Relaxed point defects in Ag2HgSiSeS3 (Cm)

Each is one defect in a periodic cell, named by the atoms that it adds and removes. Nearby atoms may have rearranged, and its site needn't be the most stable one. Unless it was free, the lattice is the bulk crystal's, which may come from another functional.

Sb in place of one S atom (Ag12Hg6S17SbSe6Si6, atomic moments summing to 0.6 μB), loosely relaxed in r2SCAN:
48
Lattice="8.0007 -3.9468 -5.8013 -8.0823 3.9468 -5.8618 8.0415 7.8936 0.0302" pbc="T T T"
Sb 1.927 2.234 -10.544
S 5.992 6.213 -10.099
Hg 1.671 0.13 -8.955
Si 1.842 4.092 -8.786
Si 5.909 7.879 -8.752
Hg 5.793 4.047 -8.672
S 4.116 -0.094 -7.618
S 8.159 3.879 -7.554
S 4.133 7.91 -7.584
S 0.122 4.055 -7.507
Se -4.457 3.782 -7.394
Se -0.425 7.932 -7.378
Se 7.604 0.036 -7.333
Se 3.581 3.999 -7.276
Se 11.634 3.951 -7.29
Se 7.62 7.779 -7.247
Ag 7.694 -2.306 -6.067
Ag -3.69 5.958 -6.079
Ag 4.038 1.717 -5.913
Ag 0.123 2.107 -5.928
Ag 4.325 -1.769 -5.784
Ag 12.102 1.796 -5.75
Ag 4.051 6.196 -5.76
Ag 0.071 10.085 -5.774
Ag 8.087 2.153 -5.707
Ag 8.162 5.598 -5.741
Ag -0.006 5.844 -5.724
Ag 4.108 9.498 -5.648
S 10.159 6.22 -4.379
S 2.045 1.724 -4.304
S -1.93 2.285 -4.346
S 5.973 2.267 -4.307
S 6.057 5.667 -4.325
S 2.007 6.141 -4.262
S 2 9.546 -4.262
S 10.068 1.859 -4.209
S -2.056 5.713 -4.24
S 6.127 -2.204 -4.142
Si 1.925 -0.013 -3.08
Si -2.151 3.952 -3.019
Si 5.927 3.983 -3.026
Si 1.888 7.855 -2.994
Hg 5.763 7.936 -3.008
Hg 1.841 3.909 -2.899
Hg 9.863 4.103 -2.926
Hg 5.885 0.14 -2.817
S 8.193 7.737 -1.88
S 4.215 3.981 -1.761

Sb in place of one S atom (Ag12Hg6S17SbSe6Si6, charge +2, atomic moments summing to 0.6 μB), loosely relaxed in r2SCAN:
48
Lattice="8.0007 -3.9468 -5.8013 -8.0823 3.9468 -5.8618 8.0415 7.8936 0.0302" pbc="T T T"
S 1.807 2.521 -10.399
S 6.129 6.181 -10.148
Si 1.878 4.119 -8.967
Hg 5.997 3.867 -8.941
Si 5.765 7.824 -8.808
Hg 1.234 0.86 -8.675
Sb 3.509 -0.646 -8
Se 3.714 3.701 -7.599
S 8.307 3.93 -7.637
S 0.211 4.09 -7.642
S 4.022 7.701 -7.608
Se 7.341 0.054 -7.333
Se 11.905 3.756 -7.297
Se -4.427 3.897 -7.309
Se 7.417 7.739 -7.219
Se -0.537 8.14 -7.216
Ag 0.262 2.14 -6.116
Ag 4.314 9.52 -5.966
Ag 7.827 -2.184 -5.933
Ag 4.069 5.748 -5.944
Ag 0.13 5.929 -5.904
Ag -4.011 6.116 -5.881
Ag 8.138 2.254 -5.776
Ag 12.254 1.59 -5.697
Ag 8.137 5.517 -5.729
Ag 12.016 5.817 -5.695
Ag 3.943 2.412 -5.349
Ag 0.477 10.48 -5.292
S -1.767 2.107 -4.522
S -1.997 5.563 -4.497
S 10.142 1.917 -4.282
S 6.011 5.596 -4.342
S 2.088 6.192 -4.322
S 5.966 -2.258 -4.196
S 1.887 1.736 -4.191
S 6.117 2.246 -4.215
S 10.023 6.209 -4.22
S 2.52 9.677 -4.019
Si -2.132 3.805 -3.296
Hg 6.09 7.835 -3.081
Si 1.92 -0.002 -2.945
Hg 5.852 0.028 -2.851
Hg 1.636 4.009 -2.852
Si 5.91 3.97 -2.944
Si 2.112 7.8 -2.946
Hg 9.701 4.032 -2.764
S 4.1 3.948 -1.801
S 8.26 7.759 -1.633

Sn in place of one Se atom (Ag12Hg6S18Se5Si6Sn, charge -2), loosely relaxed in r2SCAN:
48
Lattice="8.0007 -3.9468 -5.8013 -8.0823 3.9468 -5.8618 8.0415 7.8936 0.0302" pbc="T T T"
S 5.922 6.227 -10.259
S 1.981 2.255 -10.102
Si 1.874 3.995 -8.929
Si 5.799 7.902 -8.875
Hg 5.835 4.095 -8.791
Hg -2.238 3.781 -8.743
Hg 1.42 0.115 -8.206
S 3.91 7.953 -7.804
S 4.145 0.104 -7.657
S 8.245 3.835 -7.683
S 0.162 4.042 -7.646
Se 11.745 3.951 -7.455
Se 3.605 4.051 -7.39
Se 7.627 -0.031 -7.28
Se -4.438 3.881 -7.32
Se -0.544 7.95 -7.244
Sn 7.154 7.757 -6.765
Ag 4.067 -1.737 -5.976
Ag 0.282 2.134 -6.006
Ag 12.059 1.824 -5.912
Ag 4.106 1.85 -5.867
Ag 4.268 6.337 -5.914
Ag 8.151 -2.269 -5.768
Ag 7.976 2.175 -5.785
Ag 8.323 5.531 -5.836
Ag 0.128 5.749 -5.799
Ag 4.178 9.444 -5.774
Ag -3.955 6.021 -5.742
Ag 0.154 10.212 -5.717
S 5.993 -2.245 -4.4
S 10.032 1.752 -4.353
S -1.902 2.393 -4.366
S 2.156 6.136 -4.384
S 2.093 1.731 -4.263
S 6.072 5.495 -4.279
S -1.933 5.738 -4.284
S 2.098 9.609 -4.298
S 5.998 2.155 -4.197
S 10.158 6.176 -4.25
Hg 5.913 7.922 -3.23
Si 1.977 7.871 -3.129
Si 1.948 -0.003 -3.022
Si -2.102 4.027 -2.999
Si 5.843 3.866 -2.924
Hg 9.625 3.896 -2.89
Hg 1.789 3.993 -2.925
S 0.179 -0.021 -1.84
S 4.116 3.836 -1.701

Sn in place of one Se atom (Ag12Hg6S18Se5Si6Sn), relaxed in r2SCAN:
48
Lattice="8.0007 -3.9468 -5.8013 -8.0823 3.9468 -5.8618 8.0415 7.8936 0.0302" pbc="T T T"
S 2.055 2.214 -10.209
S 5.918 6.195 -10.227
Si 1.844 3.876 -8.932
Hg 5.682 3.981 -8.889
Si 5.841 7.875 -8.871
Hg 1.737 7.808 -8.671
Hg 1.615 -0.019 -8.629
S 4.196 0.075 -7.663
S 0.069 3.714 -7.707
S 8.131 4.195 -7.692
S 4.063 7.865 -7.641
Se 11.612 3.949 -7.361
Se 3.546 3.963 -7.375
Se 7.669 0.015 -7.284
Se -4.431 3.943 -7.337
Se -0.474 7.895 -7.308
Sn 7.589 7.881 -6.907
Ag 8.038 2.363 -5.98
Ag 0.072 5.555 -6.016
Ag 4.045 -1.713 -5.942
Ag 4.159 1.789 -5.855
Ag 4.211 9.616 -5.867
Ag 11.963 1.783 -5.793
Ag -3.837 6.087 -5.8
Ag 4.035 6.15 -5.805
Ag 0.086 10.118 -5.764
Ag 8.117 -2.212 -5.748
Ag 0.215 2.415 -5.615
Ag 8.195 5.458 -5.559
S 5.973 -2.269 -4.379
S 2.122 9.622 -4.403
S 9.916 1.687 -4.293
S 6.09 2.227 -4.287
S -1.955 2.282 -4.298
S 5.997 5.622 -4.275
S -1.862 5.684 -4.318
S 1.942 6.202 -4.333
S 2.154 1.725 -4.239
S 10.155 6.17 -4.21
Hg 5.728 -0.055 -3.062
Si 1.913 7.968 -3.113
Si 1.928 0 -2.995
Si 5.904 3.914 -2.985
Si -2.055 3.998 -3.008
Hg 1.859 4.029 -2.882
Hg 5.863 7.914 -2.921
S 0.173 -0.001 -1.789
S 4.189 3.906 -1.737

Sn in place of one Se atom (Ag12Hg6S18Se5Si6Sn, charge +2), relaxed in r2SCAN:
48
Lattice="8.0007 -3.9468 -5.8013 -8.0823 3.9468 -5.8618 8.0415 7.8936 0.0302" pbc="T T T"
S 5.844 6.174 -10.306
S 1.946 2.293 -10.205
Hg 2.14 0.023 -9.133
Si 6.244 7.889 -9.122
Hg 5.686 3.994 -8.875
Si 5.899 0.05 -8.781
Si 1.815 3.907 -8.796
S 0.052 3.679 -7.603
S 8.076 4.274 -7.627
S 4.172 0.099 -7.523
Se 7.644 0.139 -7.294
Se -4.412 3.836 -7.31
Se 11.582 3.939 -7.344
Se 3.561 4.092 -7.324
Se -0.556 7.809 -7.232
S 5.289 7.834 -7.17
Sn 7.867 7.845 -7.023
Ag 8.059 -2.078 -5.895
Ag 3.965 -1.789 -5.922
Ag 7.961 2.44 -5.922
Ag -0.049 5.498 -5.913
Ag 3.986 9.524 -5.868
Ag -0.03 10.032 -5.853
Ag 11.863 1.752 -5.839
Ag 4.108 1.954 -5.825
Ag -3.944 5.989 -5.836
Ag 3.845 6.267 -5.756
Ag 0.127 2.335 -5.521
Ag 8.138 5.507 -5.468
S 5.984 -2.198 -4.445
S 1.979 9.613 -4.401
S 6.044 2.228 -4.251
S -2.071 2.28 -4.255
S -2.007 5.69 -4.285
S 1.829 6.249 -4.297
S 2.124 1.634 -4.214
S 9.899 1.67 -4.247
S 5.918 5.622 -4.241
S 10.184 6.056 -4.107
Hg 5.767 -0.022 -3.019
Hg 9.51 3.841 -3.034
Si 1.847 7.963 -3.018
Si 1.915 -0.058 -2.929
Si 5.848 3.918 -2.947
Hg 1.836 3.981 -2.911
Hg 5.857 7.896 -2.893
S 0.157 -0.015 -1.748
S 4.117 3.863 -1.716

Sn in place of one Se atom (Ag12Hg6S18Se5Si6Sn, charge +4), loosely relaxed in r2SCAN:
48
Lattice="8.0007 -3.9468 -5.8013 -8.0823 3.9468 -5.8618 8.0415 7.8936 0.0302" pbc="T T T"
S 1.889 2.173 -10.262
S 5.855 6.117 -10.159
Si 5.267 7.879 -9.294
Hg 2.423 -0.015 -9.245
Si 1.816 3.823 -8.901
Hg 5.712 3.765 -8.687
Hg 1.486 7.29 -8.596
S 0.04 3.758 -7.705
S 8.083 4.236 -7.658
S 3.964 7.943 -7.701
S 4.37 0.027 -7.585
Se 7.752 -0.025 -7.325
Se -4.466 3.928 -7.312
Se 3.503 3.86 -7.347
Se 11.554 3.986 -7.314
Se -0.561 8.028 -7.324
Sn 1.506 0.075 -6.164
Ag 0.031 5.669 -6.092
Ag 8.056 2.322 -6.037
Ag 7.971 -2.259 -5.856
Ag 12.006 1.698 -5.906
Ag 3.899 6.103 -5.949
Ag 4.033 -1.728 -5.832
Ag 4.129 9.662 -5.819
Ag -0.061 10.244 -5.755
Ag 4.115 1.714 -5.746
Ag -3.899 6.059 -5.716
Ag 0.132 2.641 -5.552
Ag 8.021 5.243 -5.423
S 9.974 1.548 -4.379
S -1.864 5.638 -4.356
S 1.893 6.359 -4.407
S 1.973 9.643 -4.442
S 5.994 -2.2 -4.284
S -1.975 2.194 -4.325
S 6.128 2.271 -4.338
S 5.842 5.668 -4.344
S 10.025 6.233 -4.264
S 2.081 1.726 -4.217
Si -1.915 3.934 -3.08
Si 5.846 3.965 -3.05
Si 1.853 8.011 -3.052
Si 1.88 0.004 -2.897
Hg 5.725 0.179 -2.93
Hg 5.736 7.853 -2.942
Hg 1.946 4.472 -2.749
S 0.074 -0.022 -1.84
S 4.15 3.782 -1.772

Sn in place of one Se atom (Ag12Hg6S18Se5Si6Sn, charge -1, atomic moments summing to 0.6 μB), relaxed in r2SCAN:
48
Lattice="8.0007 -3.9468 -5.8013 -8.0823 3.9468 -5.8618 8.0415 7.8936 0.0302" pbc="T T T"
S 2.031 2.266 -10.193
S 5.911 6.201 -10.243
Si 1.863 3.948 -8.941
Si 5.824 7.883 -8.875
Hg 5.761 4.022 -8.846
Hg 1.527 -0.004 -8.56
S 4.158 0.091 -7.677
S 0.12 3.892 -7.693
S 8.183 4.017 -7.69
S 4.011 7.882 -7.689
Se 3.579 3.989 -7.39
Se 11.657 3.95 -7.397
Se 7.634 -0.007 -7.271
Se -4.413 3.92 -7.329
Se -0.514 7.919 -7.281
Sn 7.434 7.873 -6.884
Ag 4.018 -1.709 -5.967
Ag 4.124 1.796 -5.858
Ag 8.018 2.286 -5.884
Ag 0.109 5.643 -5.914
Ag 11.995 1.801 -5.845
Ag -3.869 6.07 -5.786
Ag 4.134 6.187 -5.843
Ag 4.216 9.565 -5.841
Ag 8.116 -2.231 -5.731
Ag 0.228 2.32 -5.744
Ag 8.218 5.532 -5.676
Ag 0.102 10.144 -5.738
S 5.946 -2.264 -4.404
S 2.115 9.571 -4.391
S 9.976 1.748 -4.31
S 6.044 2.208 -4.257
S -1.933 2.311 -4.309
S 6.033 5.591 -4.268
S -1.889 5.693 -4.305
S 2.042 6.137 -4.344
S 2.135 1.728 -4.234
S 10.15 6.168 -4.21
Si 1.934 7.899 -3.127
Hg 5.803 -0.105 -2.992
Si 1.948 -0.005 -2.996
Si 5.876 3.904 -2.968
Si -2.081 4.002 -3.002
Hg 5.896 7.917 -2.998
Hg 1.81 3.991 -2.882
Hg 9.748 3.894 -2.81
S 0.192 -0.004 -1.788
S 4.156 3.884 -1.73

Sn in place of one Se atom (Ag12Hg6S18Se5Si6Sn, charge +1, atomic moments summing to 0.7 μB), relaxed in r2SCAN:
48
Lattice="8.0007 -3.9468 -5.8013 -8.0823 3.9468 -5.8618 8.0415 7.8936 0.0302" pbc="T T T"
S 2.027 2.201 -10.179
S 5.916 6.181 -10.16
Si 1.835 3.881 -8.901
Hg 5.66 3.917 -8.853
Si 5.732 7.874 -8.858
Hg 1.911 -0.005 -8.636
S 0.05 3.733 -7.692
S 8.109 4.181 -7.671
S 4.294 0.042 -7.587
S 4.015 7.887 -7.603
Se 7.711 0.018 -7.308
Se -4.47 3.947 -7.332
Se 11.599 3.945 -7.319
Se 3.53 3.963 -7.345
Se -0.469 7.901 -7.309
Sn 7.727 7.875 -7.121
Ag 8.054 2.352 -5.963
Ag 0.067 5.567 -6.001
Ag 4.075 -1.754 -5.864
Ag 8.097 -2.184 -5.767
Ag 11.992 1.747 -5.775
Ag 4.158 1.813 -5.823
Ag -3.871 6.101 -5.803
Ag 4.029 6.16 -5.784
Ag 4.161 9.643 -5.825
Ag 0.048 10.106 -5.765
Ag 0.178 2.36 -5.665
Ag 8.158 5.508 -5.601
S 2.078 9.643 -4.357
S 6.005 -2.254 -4.297
S 2.114 1.708 -4.266
S 9.934 1.671 -4.288
S -1.959 2.239 -4.305
S 6.103 2.246 -4.289
S -1.884 5.662 -4.333
S 5.997 5.658 -4.279
S 1.933 6.226 -4.323
S 10.116 6.181 -4.231
Si 1.901 7.963 -3.074
Si 1.893 0.002 -2.992
Hg 5.702 0.014 -3.02
Si 5.916 3.938 -2.994
Si -2.01 3.97 -3.028
Hg 9.781 3.876 -2.87
Hg 1.894 4.016 -2.915
Hg 5.841 7.904 -2.866
S 0.151 -0.004 -1.771
S 4.198 3.914 -1.75

Sn in place of one Se atom (Ag12Hg6S18Se5Si6Sn, charge +3, atomic moments summing to 0.6 μB), relaxed in r2SCAN:
48
Lattice="8.0007 -3.9468 -5.8013 -8.0823 3.9468 -5.8618 8.0415 7.8936 0.0302" pbc="T T T"
S 5.875 6.145 -10.191
S 1.963 2.052 -10.118
Si 5.3 7.919 -9.332
Si 1.83 3.798 -8.916
Hg 5.698 3.745 -8.722
Hg 1.509 7.314 -8.652
Hg 2.007 -0.019 -8.543
S 0.058 3.819 -7.715
S 8.09 4.169 -7.683
S 3.986 8.02 -7.746
S 4.403 0.041 -7.484
Se 7.785 -0.076 -7.374
Se 3.518 3.939 -7.36
Se -4.486 3.966 -7.396
Se 11.572 3.933 -7.336
Se -0.52 8.058 -7.323
Sn 0.715 -0.018 -6.067
Ag 8.096 2.249 -6.066
Ag 0.064 5.713 -6.067
Ag 3.945 6.192 -5.993
Ag 8.179 -2.29 -5.877
Ag 12.035 1.642 -5.938
Ag 4.178 -1.853 -5.845
Ag 4.255 1.883 -5.775
Ag 4.026 9.759 -5.814
Ag -3.927 6.038 -5.694
Ag 0.031 10.28 -5.742
Ag 0.062 2.762 -5.523
Ag 7.984 5.136 -5.42
S 10.006 1.527 -4.398
S 2.07 1.63 -4.43
S -1.862 5.623 -4.36
S 10.066 6.198 -4.385
S 1.949 6.387 -4.434
S 6.138 -2.196 -4.292
S -2.034 2.225 -4.333
S 6.209 2.27 -4.309
S 5.834 5.655 -4.324
S 2 9.782 -4.304
Si 1.871 8.045 -3.08
Si 1.904 -0.022 -3.048
Hg 5.728 0.137 -2.961
Si -1.99 3.939 -3.04
Si 5.872 3.952 -3.034
Hg 5.779 7.896 -2.938
Hg 1.948 4.416 -2.842
S 0.126 -0.037 -1.903
S 4.149 3.731 -1.801

As in place of one S atom (Ag12AsHg6S17Se6Si6, charge +1), loosely relaxed in r2SCAN:
48
Lattice="8.0007 -3.9468 -5.8013 -8.0823 3.9468 -5.8618 8.0415 7.8936 0.0302" pbc="T T T"
S 1.94 2.254 -10.175
S 6.009 6.181 -10.016
Hg 1.692 0.024 -8.85
Si 1.884 3.925 -8.848
Hg 5.926 3.904 -8.689
Si 5.86 7.889 -8.734
Hg 1.774 7.874 -8.628
As 3.952 -0.636 -7.693
S 8.307 3.917 -7.595
Se 11.793 4.703 -7.584
S 0.2 4.033 -7.55
S 4.118 7.859 -7.512
Se 7.519 0.055 -7.369
Se 3.657 3.664 -7.352
Se -4.448 3.973 -7.326
Se -0.498 7.818 -7.328
Se 7.608 7.858 -7.267
Ag 4.082 5.874 -5.972
Ag -0.266 10.121 -6.038
Ag 4.002 1.353 -5.944
Ag 0.366 2.139 -5.941
Ag -4.002 6.235 -5.923
Ag 8.04 -2.04 -5.806
Ag 8.107 5.668 -5.826
Ag 4.045 9.695 -5.773
Ag 8.104 2.202 -5.711
Ag 12.21 1.481 -5.561
Ag 0.122 5.726 -5.613
Ag 4.129 -1.423 -5.252
S -1.838 2.178 -4.579
S 1.795 9.668 -4.588
S 6.033 5.616 -4.351
S 5.954 2.251 -4.333
S -2.11 5.579 -4.339
S 2.183 6.274 -4.252
S 10.098 1.722 -4.221
S 2.122 1.75 -4.231
S 9.941 6.182 -4.158
S 6.136 -2.222 -4.125
Si -2.085 3.768 -3.202
Hg 6.004 7.85 -3.206
Si 1.899 8.097 -3.196
Si 1.892 0.041 -2.966
Si 5.903 3.94 -3.021
Hg 1.757 4.016 -2.9
Hg 5.897 0.112 -2.8
S 0.133 0.147 -1.779
S 4.151 4.108 -1.801

As in place of one S atom (Ag12AsHg6S17Se6Si6, charge -1), loosely relaxed in r2SCAN:
48
Lattice="8.0007 -3.9468 -5.8013 -8.0823 3.9468 -5.8618 8.0415 7.8936 0.0302" pbc="T T T"
As 2.019 2.309 -10.449
S 5.972 6.167 -10.082
Hg 1.677 0.273 -9.026
Si 1.844 3.961 -8.873
Si 5.864 7.871 -8.784
Hg 5.75 3.921 -8.717
S 4.145 -0.01 -7.641
S 8.169 3.896 -7.581
S 0.121 3.97 -7.584
S 4.131 7.911 -7.546
Se -4.448 3.963 -7.387
Se -0.434 7.931 -7.351
Se 7.622 -0.05 -7.306
Se 11.65 3.913 -7.312
Se 3.559 3.979 -7.299
Se 7.617 7.827 -7.322
Ag 4.074 -1.765 -5.871
Ag 4.083 1.742 -5.855
Ag 0.062 2.115 -5.877
Ag 7.969 -2.264 -5.791
Ag 12.101 1.735 -5.754
Ag 8.111 2.132 -5.787
Ag 8.146 5.666 -5.813
Ag 0.143 5.761 -5.847
Ag 4.094 6.146 -5.776
Ag -3.745 6.157 -5.836
Ag 4.04 9.703 -5.765
Ag 0.064 10.11 -5.768
S 5.962 -2.279 -4.258
S 2.021 1.701 -4.32
S 6.036 2.228 -4.295
S -1.988 2.261 -4.338
S 6.081 5.646 -4.316
S -1.875 5.66 -4.276
S 2.049 6.149 -4.267
S 10.081 6.19 -4.292
S 10.056 1.793 -4.228
S 2.005 9.592 -4.248
Si 1.905 -0.003 -3.038
Si -2.104 3.947 -3.013
Si 5.941 3.948 -3.032
Si 1.902 7.874 -3.016
Hg 5.832 7.916 -2.967
Hg 5.872 -0.026 -2.898
Hg 1.831 3.903 -2.888
Hg 9.874 3.991 -2.88
S 0.152 -0.051 -1.826
S 4.22 3.944 -1.788

As in place of one S atom (Ag24AsHg12S35Se12Si12, atomic moments summing to 0.6 μB), relaxed in r2SCAN:
96
Lattice="12.103 0 5.8769 -0.0816 -7.8936 -11.6631 -0.0816 7.8936 -11.6631" pbc="T T T"
Hg 1.558 0.22 -20.744
S 4.002 -0.03 -19.311
Se 7.537 0.033 -18.992
Ag -0.019 2.006 -17.595
Ag 4.017 -1.71 -17.478
Ag 4 1.682 -17.498
Ag -0.001 -2.281 -17.422
S 5.978 -2.241 -15.976
S 1.959 -1.711 -15.956
S 1.927 1.685 -15.991
S 5.954 2.258 -15.985
Si 1.821 -0.002 -14.674
Hg 5.734 0.008 -14.656
Hg 1.71 3.926 -14.69
Hg 1.78 -3.953 -14.603
Si 9.87 -0.014 -14.616
S 0.074 -0.016 -13.463
S 4.092 3.949 -13.474
S 4.149 -3.962 -13.42
S 8.104 0.009 -13.436
Se 7.613 -3.933 -13.176
Se 11.625 -0.148 -13.157
Se 3.563 0.024 -13.173
Se 7.556 3.93 -13.135
Ag 4.177 -5.871 -11.736
Ag 4.009 -2.175 -11.65
Ag 0.012 1.755 -11.686
Ag 0.034 -1.735 -11.624
Ag 8.038 -1.743 -11.646
Ag 8.082 1.722 -11.603
Ag 4.069 2.228 -11.649
Ag 4.019 5.595 -11.58
Ag 0.063 6.086 -11.619
As 1.95 -5.572 -10.459
S 1.981 2.286 -10.165
S 5.965 -6.144 -10.055
S 9.988 -2.254 -10.12
S 1.982 -2.153 -10.098
S 5.989 -1.673 -10.132
S 6.006 1.729 -10.112
S 10.055 2.253 -10.135
S 1.984 5.662 -10.085
S 6.005 6.228 -10.132
Hg 1.718 0.101 -8.852
Si 1.857 -3.888 -8.828
Si 9.883 -3.949 -8.821
Si 5.876 0.023 -8.818
Hg 9.808 0.019 -8.808
Si 9.904 3.944 -8.826
Si 1.863 3.957 -8.817
Hg 5.757 3.994 -8.797
Hg 5.797 -3.846 -8.722
S 8.171 -3.977 -7.558
S 0.139 -3.941 -7.558
S 4.135 -0.007 -7.611
S 0.122 3.9 -7.6
S 8.161 3.945 -7.614
Se 3.589 -3.955 -7.311
Se 11.641 -3.903 -7.333
Se 7.632 0.008 -7.33
Se 3.593 3.941 -7.305
Se 11.643 3.951 -7.325
Ag 11.88 -6.135 -5.897
Ag 8.114 5.735 -5.854
Ag 8.14 -2.171 -5.812
Ag 0.079 -2.133 -5.823
Ag 4.101 -1.744 -5.802
Ag 4.094 1.718 -5.805
Ag 8.125 2.194 -5.81
Ag 8.17 -5.733 -5.732
Ag 0.077 2.187 -5.743
S 6.067 -2.242 -4.303
S 2.032 -1.708 -4.314
S 10.059 -1.672 -4.254
S 2.048 1.695 -4.268
S 10.072 1.724 -4.272
S 6.055 2.253 -4.301
S 10.043 6.222 -4.312
S 10.084 -6.148 -4.179
Si 5.925 -3.943 -3.01
Si 1.91 -0.024 -3
Hg 5.854 0.013 -2.99
Si 9.941 0.037 -2.958
Si 5.95 3.96 -3.008
Hg 9.894 3.994 -2.969
Hg 9.873 -3.84 -2.827
S 0.163 -0.078 -1.797
S 8.199 0.031 -1.74
Se 3.665 -0.119 -1.521
Se 11.674 0.036 -1.452
Ag 8.126 -1.752 0.022
Ag 8.047 1.795 0.065
S 10.099 -2.254 1.527
S 10.068 2.236 1.554
Si 5.928 0.008 2.865
Hg 9.875 -0.039 2.857

Cr in place of one Si atom (Ag12CrHg6S18Se6Si5, charge +2), loosely relaxed in r2SCAN:
48
Lattice="8.0007 -3.9468 -5.8013 -8.0823 3.9468 -5.8618 8.0415 7.8936 0.0302" pbc="T T T"
S 6.019 6.245 -10.192
S 2.024 2.235 -10.123
Hg 1.654 -0.009 -8.907
Si 5.87 7.943 -8.895
Si 1.868 3.934 -8.811
Hg -2.203 3.947 -8.689
Hg 5.817 4.203 -8.647
S 4.181 0.015 -7.66
S 4.14 7.898 -7.652
S 8.184 3.878 -7.587
S 0.156 3.935 -7.536
Se 7.701 -0.01 -7.421
Se -0.411 7.932 -7.409
Se 7.586 7.881 -7.356
Se -4.448 3.949 -7.326
Se 3.62 3.891 -7.303
Se 11.649 4.006 -7.304
Ag 8.106 5.688 -5.852
Ag 4.065 6.154 -5.858
Ag 0.111 10.101 -5.853
Ag 3.992 -1.671 -5.824
Ag 4.013 1.684 -5.814
Ag 12.114 1.773 -5.808
Ag -0.066 2.079 -5.781
Ag 8.108 2.11 -5.778
Ag -0.035 5.833 -5.818
Ag -3.887 6.16 -5.81
Ag 4.162 9.592 -5.813
Ag 8.112 -2.094 -5.728
S 6.035 5.598 -4.359
S 6.003 -2.171 -4.32
S 1.969 1.703 -4.32
S 10.075 1.67 -4.261
S 6.021 2.173 -4.315
S 2.001 6.204 -4.346
S 10.013 6.213 -4.262
S 2.059 9.601 -4.323
S -2.043 2.219 -4.232
S -2.004 5.674 -4.243
Si 5.944 3.901 -3.06
Hg 2.008 3.962 -3.055
Si 1.908 0.012 -2.996
Cr -2.074 3.949 -3.022
Hg 9.873 3.927 -2.956
Si 1.917 7.894 -3.031
Hg 5.896 7.622 -2.78
S 4.239 3.938 -1.767
S 0.176 0.091 -1.739

Cr in place of one Si atom (Ag12CrHg6S18Se6Si5, atomic moments summing to 1.8 μB), relaxed in r2SCAN:
48
Lattice="8.0007 -3.9468 -5.8013 -8.0823 3.9468 -5.8618 8.0415 7.8936 0.0302" pbc="T T T"
S 6.007 6.205 -10.159
S 1.976 2.23 -10.116
Si 5.888 7.905 -8.873
Si 1.873 3.941 -8.841
Hg 5.811 3.97 -8.806
Hg 1.837 -0.013 -8.685
S 8.177 3.936 -7.593
S 0.148 3.951 -7.583
S 4.162 7.886 -7.623
S 4.134 0.013 -7.545
Se -4.436 3.948 -7.372
Se -0.411 7.934 -7.389
Se 7.613 7.881 -7.354
Se 7.652 -0.005 -7.289
Se 11.656 3.938 -7.321
Se 3.621 3.951 -7.346
Ag 8.123 -2.175 -5.779
Ag 4.017 -1.778 -5.812
Ag 4.033 1.784 -5.786
Ag 12.121 1.757 -5.795
Ag 0.033 2.123 -5.824
Ag 8.134 2.171 -5.798
Ag 8.097 5.704 -5.818
Ag 0.054 5.795 -5.842
Ag -3.976 6.147 -5.826
Ag 4.051 6.134 -5.816
Ag 4.062 9.63 -5.817
Ag 0.096 10.105 -5.82
S -2.019 2.177 -4.366
S -1.999 5.718 -4.371
S 6.023 -2.224 -4.311
S 1.999 1.722 -4.291
S 10.074 1.7 -4.268
S 6.048 2.228 -4.304
S 6.036 5.637 -4.326
S 2.014 6.177 -4.303
S 10.031 6.197 -4.267
S 2.024 9.603 -4.295
Cr -2.105 3.95 -3.059
Si 1.905 0.011 -3.014
Si 5.939 3.939 -3.035
Si 1.913 7.888 -3.025
Hg 5.856 7.87 -2.97
Hg 5.877 -0.001 -2.901
Hg 9.889 3.941 -2.92
Hg 1.852 3.96 -2.873
S 0.171 0.015 -1.779
S 4.217 3.939 -1.777

Cr in place of one Si atom (Ag12CrHg6S18Se6Si5, charge -2, atomic moments summing to 3.3 μB), loosely relaxed in r2SCAN:
48
Lattice="8.0007 -3.9468 -5.8013 -8.0823 3.9468 -5.8618 8.0415 7.8936 0.0302" pbc="T T T"
S 5.995 6.23 -10.177
S 1.984 2.194 -10.07
Hg 5.769 3.855 -9.002
Si 1.904 3.934 -8.858
Si 5.892 7.9 -8.872
Hg 1.943 -0.038 -8.459
S 8.154 3.934 -7.622
S 0.175 3.968 -7.609
S 4.147 7.882 -7.649
Se -4.464 3.918 -7.365
Se 3.652 3.979 -7.374
Se 7.601 7.86 -7.352
Se -0.432 7.956 -7.376
S 4.137 0.03 -7.346
Se 11.679 3.935 -7.336
Se 7.538 -0.031 -7.172
Ag 0.177 2.148 -5.88
Ag 0.173 5.789 -5.87
Ag -4.037 6.143 -5.858
Ag 8.154 -2.192 -5.777
Ag 12.12 1.758 -5.821
Ag 8.132 2.164 -5.823
Ag 8.088 5.679 -5.824
Ag 4.055 6.149 -5.827
Ag 4.027 9.595 -5.801
Ag 0.101 10.118 -5.803
Ag 4.061 -1.841 -5.741
Ag 4.061 1.867 -5.706
S -1.942 2.135 -4.551
S -1.964 5.757 -4.563
S 6.061 -2.213 -4.275
S 10.082 1.698 -4.282
S 6.082 2.222 -4.262
S 6.029 5.615 -4.332
S 2.052 6.168 -4.263
S 10.013 6.206 -4.268
S 2.014 9.617 -4.259
S 2.016 1.756 -4.221
Cr -2.176 3.948 -3.125
Hg 5.812 7.988 -3.149
Si 1.875 0.016 -3.007
Si 5.922 3.945 -3.023
Si 1.913 7.892 -3.008
Hg 5.861 0.001 -2.863
Hg 9.856 3.943 -2.924
Hg 1.691 3.991 -2.729
S 0.138 0 -1.795
S 4.176 3.948 -1.813
